Relaxed crystal structures

Sr3TeO6 (P21/c), relaxed in r2SCANh:
{"group": "P2_1/c", "cell": {"a": 5.849, "b": 6.042, "c": 10.2, "beta": 124.85}, "sites": [["Sr", "2a", 0, 0, 0], ["Sr", "4e", 0.26, 0.0469, 0.7474], ["Te", "2d", 0.5, 0, 0.5], ["O", "4e", 0.1866, 0.0424, 0.282], ["O", "4e", 0.2757, 0.6767, 0.0424], ["O", "4e", 0.3902, 0.2377, 0.0599]]}

Sr23LaBiTe7O48 (P-1), relaxed in r2SCANh:
{"group": "P-1", "cell": {"a": 11.733, "b": 12.11, "c": 8.396, "alpha": 89.97, "beta": 89.77, "gamma": 90.03}, "sites": [["Bi", "1a", 0, 0, 0], ["La", "1b", 0, 0, 0.5], ["Te", "1d", 0.5, 0, 0], ["Te", "1c", 0, 0.5, 0], ["Te", "1e", 0.5, 0.5, 0], ["Te", "2i", 0.2493, 0.2505, 0.5003], ["Te", "2i", 0.7493, 0.2499, 0.4997], ["Sr", "1f", 0.5, 0, 0.5], ["Sr", "1g", 0, 0.5, 0.5], ["Sr", "1h", 0.5, 0.5, 0.5], ["Sr", "2i", 0.2524, 0.2515, 0.0013], ["Sr", "2i", 0.7476, 0.2516, 0], ["Sr", "2i", 0.2599, 0.0247, 0.2447], ["Sr", "2i", 0.7528, 0.024, 0.2418], ["Sr", "2i", 0.2559, 0.5236, 0.2481], ["Sr", "2i", 0.7568, 0.5233, 0.2472], ["Sr", "2i", 0.9924, 0.2761, 0.2494], ["Sr", "2i", 0.4929, 0.2742, 0.2533], ["Sr", "2i", 0.9936, 0.7706, 0.2428], ["Sr", "2i", 0.494, 0.7732, 0.2531], ["O", "2i", 0.0546, 0.9756, 0.2374], ["O", "2i", 0.1425, 0.0936, 0.9498], ["O", "2i", 0.09, 0.8587, 0.9365], ["O", "2i", 0.5447, 0.9779, 0.2184], ["O", "2i", 0.6341, 0.0871, 0.9611], ["O", "2i", 0.583, 0.868, 0.9409], ["O", "2i", 0.046, 0.4826, 0.2188], ["O", "2i", 0.1328, 0.5884, 0.9574], ["O", "2i", 0.0866, 0.3697, 0.946], ["O", "2i", 0.5492, 0.4782, 0.2172], ["O", "2i", 0.6332, 0.5868, 0.9553], ["O", "2i", 0.5828, 0.3688, 0.9385], ["O", "2i", 0.2978, 0.2707, 0.7171], ["O", "2i", 0.3813, 0.1608, 0.4572], ["O", "2i", 0.3348, 0.381, 0.4404], ["O", "2i", 0.7987, 0.2718, 0.7158], ["O", "2i", 0.8821, 0.1591, 0.4532], ["O", "2i", 0.8356, 0.3795, 0.4377], ["O", "2i", 0.3005, 0.771, 0.7163], ["O", "2i", 0.3826, 0.6606, 0.4561], ["O", "2i", 0.3355, 0.8802, 0.4384], ["O", "2i", 0.7987, 0.77, 0.7164], ["O", "2i", 0.8829, 0.6612, 0.4541], ["O", "2i", 0.8374, 0.8817, 0.4413]]}

Sr23ThHfTe7O48 (P-1), relaxed in r2SCANh:
{"group": "P-1", "cell": {"a": 11.759, "b": 12.008, "c": 8.428, "alpha": 90.33, "beta": 89.45, "gamma": 89.97}, "sites": [["Th", "1a", 0, 0, 0], ["Hf", "1b", 0, 0, 0.5], ["Te", "1d", 0.5, 0, 0], ["Te", "1c", 0, 0.5, 0], ["Te", "1e", 0.5, 0.5, 0], ["Te", "2i", 0.2437, 0.248, 0.4953], ["Te", "2i", 0.7509, 0.2445, 0.4997], ["Sr", "1f", 0.5, 0, 0.5], ["Sr", "1g", 0, 0.5, 0.5], ["Sr", "1h", 0.5, 0.5, 0.5], ["Sr", "2i", 0.2489, 0.2479, -0.0011], ["Sr", "2i", 0.7491, 0.2496, 0.0037], ["Sr", "2i", 0.2563, 0.0227, 0.24], ["Sr", "2i", 0.7469, 0.0106, 0.2676], ["Sr", "2i", 0.2554, 0.5217, 0.2431], ["Sr", "2i", 0.7595, 0.5252, 0.2485], ["Sr", "2i", 0.9911, 0.2741, 0.2494], ["Sr", "2i", 0.4934, 0.2701, 0.2543], ["Sr", "2i", 0.9991, 0.7679, 0.2487], ["Sr", "2i", 0.4932, 0.7733, 0.2465], ["O", "2i", 0.0442, 0.9838, 0.2712], ["O", "2i", 0.1726, 0.0724, 0.9599], ["O", "2i", 0.0705, 0.828, 0.974], ["O", "2i", 0.5453, 0.9801, 0.2187], ["O", "2i", 0.628, 0.0926, 0.9528], ["O", "2i", 0.5825, 0.8671, 0.9391], ["O", "2i", 0.045, 0.4812, 0.219], ["O", "2i", 0.136, 0.5843, 0.9601], ["O", "2i", 0.087, 0.3701, 0.9408], ["O", "2i", 0.5518, 0.4774, 0.2159], ["O", "2i", 0.6287, 0.5932, 0.9553], ["O", "2i", 0.5876, 0.3723, 0.9323], ["O", "2i", 0.2893, 0.2574, 0.7127], ["O", "2i", 0.3698, 0.1509, 0.4536], ["O", "2i", 0.3358, 0.3771, 0.4445], ["O", "2i", 0.797, 0.2681, 0.7139], ["O", "2i", 0.8871, 0.1431, 0.4547], ["O", "2i", 0.8402, 0.3718, 0.4368], ["O", "2i", 0.295, 0.7792, 0.7151], ["O", "2i", 0.3811, 0.6633, 0.4607], ["O", "2i", 0.3357, 0.8839, 0.4393], ["O", "2i", 0.8006, 0.7669, 0.7202], ["O", "2i", 0.8828, 0.6586, 0.4545], ["O", "2i", 0.8587, 0.8856, 0.4568]]}

Sr23LaPaTe7O48 (P-1), relaxed in r2SCANh:
{"group": "P-1", "cell": {"a": 11.748, "b": 12.136, "c": 8.421, "alpha": 90.16, "beta": 89.8, "gamma": 90.07}, "sites": [["Pa", "1a", 0, 0, 0], ["La", "1b", 0, 0, 0.5], ["Te", "1d", 0.5, 0, 0], ["Te", "1c", 0, 0.5, 0], ["Te", "1e", 0.5, 0.5, 0], ["Te", "2i", 0.2498, 0.2508, 0.4984], ["Te", "2i", 0.7489, 0.251, 0.4998], ["Sr", "1f", 0.5, 0, 0.5], ["Sr", "1g", 0, 0.5, 0.5], ["Sr", "1h", 0.5, 0.5, 0.5], ["Sr", "2i", 0.252, 0.2517, -0.0001], ["Sr", "2i", 0.7486, 0.251, 0.0005], ["Sr", "2i", 0.2655, 0.0246, 0.2504], ["Sr", "2i", 0.7489, 0.0254, 0.2464], ["Sr", "2i", 0.2566, 0.5238, 0.2471], ["Sr", "2i", 0.7558, 0.5226, 0.2468], ["Sr", "2i", 0.9922, 0.2793, 0.2527], ["Sr", "2i", 0.4923, 0.275, 0.252], ["Sr", "2i", 0.9936, 0.7672, 0.2521], ["Sr", "2i", 0.4943, 0.7718, 0.2529], ["O", "2i", 0.0657, 0.969, 0.2429], ["O", "2i", 0.1434, 0.096, 0.9344], ["O", "2i", 0.0925, 0.8578, 0.9196], ["O", "2i", 0.5408, 0.9778, 0.2194], ["O", "2i", 0.6358, 0.0852, 0.9652], ["O", "2i", 0.5818, 0.8671, 0.9433], ["O", "2i", 0.0462, 0.4842, 0.2187], ["O", "2i", 0.1331, 0.5875, 0.9564], ["O", "2i", 0.0856, 0.3691, 0.9461], ["O", "2i", 0.5476, 0.4792, 0.2176], ["O", "2i", 0.6334, 0.5864, 0.9573], ["O", "2i", 0.583, 0.3686, 0.9407], ["O", "2i", 0.2982, 0.2729, 0.7144], ["O", "2i", 0.3815, 0.1604, 0.4569], ["O", "2i", 0.3356, 0.3803, 0.4373], ["O", "2i", 0.7975, 0.2727, 0.7159], ["O", "2i", 0.8819, 0.1611, 0.4529], ["O", "2i", 0.8352, 0.3807, 0.4394], ["O", "2i", 0.3021, 0.7685, 0.7153], ["O", "2i", 0.3827, 0.6598, 0.4544], ["O", "2i", 0.3362, 0.8795, 0.4411], ["O", "2i", 0.7981, 0.7709, 0.7179], ["O", "2i", 0.8824, 0.6604, 0.4579], ["O", "2i", 0.8375, 0.8806, 0.4428]]}

Sr23ThPoTe7O48 (P-1), relaxed in r2SCANh:
{"group": "P-1", "cell": {"a": 11.753, "b": 12.136, "c": 8.415, "alpha": 90, "beta": 89.76, "gamma": 90.05}, "sites": [["Po", "1a", 0, 0, 0], ["Th", "1b", 0, 0, 0.5], ["Te", "1d", 0.5, 0, 0], ["Te", "1c", 0, 0.5, 0], ["Te", "1e", 0.5, 0.5, 0], ["Te", "2i", 0.2478, 0.2508, 0.4997], ["Te", "2i", 0.7491, 0.2489, 0.4998], ["Sr", "1f", 0.5, 0, 0.5], ["Sr", "1g", 0, 0.5, 0.5], ["Sr", "1h", 0.5, 0.5, 0.5], ["Sr", "2i", 0.2539, 0.2526, 0.0019], ["Sr", "2i", 0.7453, 0.253, 0.0004], ["Sr", "2i", 0.2624, 0.0259, 0.2417], ["Sr", "2i", 0.7508, 0.0245, 0.2376], ["Sr", "2i", 0.2551, 0.5246, 0.2474], ["Sr", "2i", 0.7576, 0.5233, 0.2468], ["Sr", "2i", 0.9908, 0.2778, 0.2465], ["Sr", "2i", 0.4918, 0.2747, 0.2542], ["Sr", "2i", 0.9925, 0.7694, 0.2347], ["Sr", "2i", 0.4948, 0.7733, 0.2537], ["O", "2i", 0.0581, 0.9758, 0.2548], ["O", "2i", 0.151, 0.0968, 0.9416], ["O", "2i", 0.0932, 0.8492, 0.9373], ["O", "2i", 0.5426, 0.9773, 0.2187], ["O", "2i", 0.6349, 0.0858, 0.9636], ["O", "2i", 0.5809, 0.8672, 0.9409], ["O", "2i", 0.0438, 0.4848, 0.2196], ["O", "2i", 0.1339, 0.5868, 0.9592], ["O", "2i", 0.087, 0.3697, 0.9504], ["O", "2i", 0.5507, 0.4769, 0.2166], ["O", "2i", 0.6335, 0.585, 0.9542], ["O", "2i", 0.5804, 0.3687, 0.9361], ["O", "2i", 0.2971, 0.2704, 0.7152], ["O", "2i", 0.3784, 0.1594, 0.4573], ["O", "2i", 0.3343, 0.3805, 0.4392], ["O", "2i", 0.8008, 0.2708, 0.7138], ["O", "2i", 0.8819, 0.1543, 0.4489], ["O", "2i", 0.8366, 0.3767, 0.4356], ["O", "2i", 0.3031, 0.7714, 0.7141], ["O", "2i", 0.3815, 0.6602, 0.4543], ["O", "2i", 0.3357, 0.8802, 0.4362], ["O", "2i", 0.8002, 0.77, 0.7157], ["O", "2i", 0.8833, 0.6611, 0.4523], ["O", "2i", 0.8428, 0.8826, 0.4436]]}

Sr23CePoTe7O48 (P-1), relaxed in r2SCANh:
{"group": "P-1", "cell": {"a": 11.75, "b": 12.121, "c": 8.387, "alpha": 90.05, "beta": 89.8, "gamma": 90.02}, "sites": [["Po", "1a", 0, 0, 0], ["Ce", "1b", 0, 0, 0.5], ["Te", "1d", 0.5, 0, 0], ["Te", "1c", 0, 0.5, 0], ["Te", "1e", 0.5, 0.5, 0], ["Te", "2i", 0.2471, 0.2501, 0.4995], ["Te", "2i", 0.7496, 0.2479, 0.4998], ["Sr", "1f", 0.5, 0, 0.5], ["Sr", "1g", 0, 0.5, 0.5], ["Sr", "1h", 0.5, 0.5, 0.5], ["Sr", "2i", 0.2532, 0.2522, 0.0015], ["Sr", "2i", 0.7451, 0.2531, 0.0009], ["Sr", "2i", 0.2593, 0.0258, 0.2403], ["Sr", "2i", 0.7508, 0.0223, 0.2436], ["Sr", "2i", 0.255, 0.524, 0.2473], ["Sr", "2i", 0.758, 0.5238, 0.2479], ["Sr", "2i", 0.9911, 0.2762, 0.2467], ["Sr", "2i", 0.4923, 0.2738, 0.2551], ["Sr", "2i", 0.994, 0.7699, 0.2381], ["Sr", "2i", 0.4947, 0.7738, 0.253], ["O", "2i", 0.0487, 0.9812, 0.2614], ["O", "2i", 0.1564, 0.0896, 0.9525], ["O", "2i", 0.0873, 0.8445, 0.9526], ["O", "2i", 0.5446, 0.9774, 0.2188], ["O", "2i", 0.6336, 0.0871, 0.9609], ["O", "2i", 0.5813, 0.8675, 0.9393], ["O", "2i", 0.0444, 0.4831, 0.2197], ["O", "2i", 0.1345, 0.5859, 0.9595], ["O", "2i", 0.0864, 0.3694, 0.9478], ["O", "2i", 0.5518, 0.4762, 0.2166], ["O", "2i", 0.6324, 0.5866, 0.9537], ["O", "2i", 0.5815, 0.3697, 0.9337], ["O", "2i", 0.296, 0.2683, 0.716], ["O", "2i", 0.3774, 0.1583, 0.4568], ["O", "2i", 0.3345, 0.3799, 0.441], ["O", "2i", 0.8004, 0.2702, 0.7146], ["O", "2i", 0.8825, 0.1528, 0.4508], ["O", "2i", 0.8371, 0.3759, 0.4359], ["O", "2i", 0.3012, 0.7732, 0.7152], ["O", "2i", 0.3815, 0.6611, 0.456], ["O", "2i", 0.3356, 0.8809, 0.4366], ["O", "2i", 0.8002, 0.7694, 0.7168], ["O", "2i", 0.8831, 0.6605, 0.4523], ["O", "2i", 0.8446, 0.8825, 0.4445]]}

Sr23CePoTe7O48 (P-1), relaxed in r2SCANh:
{"group": "P-1", "cell": {"a": 8.423, "b": 16.876, "c": 10.342, "alpha": 65.34, "beta": 65.19, "gamma": 88.31}, "sites": [["Po", "1a", 0, 0, 0], ["Ce", "1d", 0.5, 0, 0], ["Te", "1c", 0, 0.5, 0], ["Te", "2i", 0.4996, 0.2486, 0.0015], ["Te", "2i", 0.7451, 0.1252, 0.5058], ["Te", "2i", 0.2519, 0.3779, 0.4955], ["Sr", "1e", 0.5, 0.5, 0], ["Sr", "2i", -0.0023, 0.2497, 0.0028], ["Sr", "2i", 0.248, 0.1254, 0.5055], ["Sr", "2i", 0.7522, 0.3764, 0.4935], ["Sr", "2i", 0.1506, 0.8145, 0.2567], ["Sr", "2i", 0.6538, 0.0734, 0.2518], ["Sr", "2i", 0.1582, 0.3211, 0.2483], ["Sr", "2i", 0.6532, 0.5732, 0.246], ["Sr", "2i", 0.1357, 0.0774, 0.262], ["Sr", "2i", 0.641, 0.3283, 0.2471], ["Sr", "2i", 0.14, 0.5777, 0.2554], ["Sr", "2i", 0.6408, 0.8197, 0.255], ["O", "2i", 0.9092, 0.8871, 0.2356], ["O", "2i", 0.2902, 0.9929, 0.9452], ["O", "2i", 1.0081, 0.9054, 0.9033], ["O", "2i", 0.4165, 0.1656, 0.2204], ["O", "2i", 0.7406, 0.2362, 0.9597], ["O", "2i", 0.4752, 0.1476, 0.9557], ["O", "2i", 0.9204, 0.4081, 0.215], ["O", "2i", 0.2439, 0.4894, 0.9545], ["O", "2i", 0.9858, 0.4097, 0.9342], ["O", "2i", 0.4183, 0.6703, 0.2198], ["O", "2i", 0.7409, 0.7382, 0.9596], ["O", "2i", 0.4782, 0.6541, 0.9513], ["O", "2i", 0.2144, 0.8057, 0.7106], ["O", "2i", 0.3181, 0.776, 0.4487], ["O", "2i", 0.4982, 0.9125, 0.4364], ["O", "2i", 0.7014, 0.0565, 0.7308], ["O", "2i", 0.8086, 0.023, 0.472], ["O", "2i", 0.9899, 0.162, 0.4492], ["O", "2i", 0.2077, 0.3119, 0.7144], ["O", "2i", 0.3199, 0.2798, 0.4477], ["O", "2i", 0.497, 0.4148, 0.4383], ["O", "2i", 0.708, 0.5539, 0.7219], ["O", "2i", 0.8143, 0.5218, 0.4637], ["O", "2i", 0.9931, 0.6591, 0.4479]]}

Sr23CePoTe7O48 (P1), relaxed in r2SCANh:
{"group": "P1", "cell": {"a": 8.438, "b": 16.914, "c": 10.399, "alpha": 115.13, "beta": 115, "gamma": 88.03}, "sites": [["Po", "1a", -0.0039, 0.0015, 0.9921], ["Ce", "1a", 0.8872, 0.9467, 0.2157], ["Te", "1a", 0.0007, 0.4982, 0.001], ["Te", "1a", 0.4993, 0.2503, -0.0007], ["Te", "1a", 0.5011, 0.7454, 0.0006], ["Te", "1a", 0.7466, 0.1261, 0.4928], ["Te", "1a", 0.2479, 0.876, 0.4995], ["Te", "1a", 0.2499, 0.3767, 0.5013], ["Te", "1a", 0.7528, 0.626, 0.5015], ["Sr", "1a", 0.4857, 0.0005, -0.0093], ["Sr", "1a", 0.4997, 0.4994, -0.0001], ["Sr", "1a", -0.0004, 0.2503, 0.0007], ["Sr", "1a", 0.0026, 0.7426, -0.0004], ["Sr", "1a", 0.2497, 0.1266, 0.497], ["Sr", "1a", 0.7492, 0.8774, 0.4953], ["Sr", "1a", 0.7517, 0.3776, 0.5053], ["Sr", "1a", 0.2501, 0.6218, 0.4927], ["Sr", "1a", 0.4005, 0.9435, 0.2392], ["Sr", "1a", 0.9011, 0.1993, 0.2533], ["Sr", "1a", 0.4084, 0.444, 0.2462], ["Sr", "1a", 0.8994, 0.6935, 0.2449], ["Sr", "1a", 0.5824, 0.0573, 0.7394], ["Sr", "1a", 0.1079, 0.7964, 0.7404], ["Sr", "1a", 0.5906, 0.5533, 0.7491], ["Sr", "1a", 0.0968, 0.3028, 0.7507], ["Sr", "1a", 0.4007, 0.2096, 0.2605], ["Sr", "1a", 0.8915, 0.4525, 0.2527], ["Sr", "1a", 0.3961, 0.7023, 0.2567], ["Sr", "1a", 0.6044, 0.7922, 0.7463], ["Sr", "1a", 0.1068, 0.5454, 0.7462], ["Sr", "1a", 0.6053, 0.2976, 0.7462], ["Sr", "1a", 0.097, 0.0519, 0.7303], ["O", "1a", 0.1339, 0.0049, 0.2413], ["O", "1a", 0.7971, 0.0354, 0.1065], ["O", "1a", 0.8791, 0.8674, 0.9824], ["O", "1a", 0.8508, 0.9933, 0.7592], ["O", "1a", 0.2086, 0.9485, 0.9568], ["O", "1a", 0.0915, 0.1349, 0.0855], ["O", "1a", 0.6336, 0.276, 0.2199], ["O", "1a", 0.7008, 0.2149, 0.9608], ["O", "1a", 0.4195, 0.129, 0.9424], ["O", "1a", 0.3665, 0.2268, 0.7799], ["O", "1a", 0.297, 0.285, 0.0367], ["O", "1a", 0.5763, 0.3717, 0.0537], ["O", "1a", 0.1375, 0.5132, 0.2156], ["O", "1a", 0.1992, 0.4666, 0.9559], ["O", "1a", 0.922, 0.3748, 0.932], ["O", "1a", 0.8644, 0.484, 0.7868], ["O", "1a", 0.8028, 0.5298, 0.0474], ["O", "1a", 0.0799, 0.6218, 0.0715], ["O", "1a", 0.6306, 0.7667, 0.218], ["O", "1a", 0.7029, 0.7087, 0.9657], ["O", "1a", 0.4186, 0.6242, 0.9402], ["O", "1a", 0.3734, 0.7243, 0.7809], ["O", "1a", 0.2984, 0.7799, 0.0353], ["O", "1a", 0.5836, 0.8695, 0.0632], ["O", "1a", 0.437, 0.9129, 0.7123], ["O", "1a", 0.2564, 0.7527, 0.4501], ["O", "1a", 0.4225, 0.8763, 0.4249], ["O", "1a", 0.0535, 0.8397, 0.2847], ["O", "1a", 0.2387, 0.9988, 0.5507], ["O", "1a", 0.0697, 0.8728, 0.5686], ["O", "1a", 0.9164, 0.1685, 0.7141], ["O", "1a", 0.7857, 0.0039, 0.4381], ["O", "1a", 0.9436, 0.1457, 0.4552], ["O", "1a", 0.5656, 0.0858, 0.2777], ["O", "1a", 0.7127, 0.2468, 0.5364], ["O", "1a", 0.5609, 0.1103, 0.5471], ["O", "1a", 0.428, 0.4175, 0.7191], ["O", "1a", 0.2766, 0.2567, 0.4619], ["O", "1a", 0.437, 0.3866, 0.4438], ["O", "1a", 0.0725, 0.3362, 0.2846], ["O", "1a", 0.2277, 0.4981, 0.5459], ["O", "1a", 0.0636, 0.3688, 0.5606], ["O", "1a", 0.9305, 0.6669, 0.7187], ["O", "1a", 0.775, 0.5047, 0.4588], ["O", "1a", 0.9403, 0.6344, 0.4441], ["O", "1a", 0.5762, 0.5843, 0.2836], ["O", "1a", 0.7315, 0.7482, 0.5455], ["O", "1a", 0.5658, 0.6183, 0.5594]]}
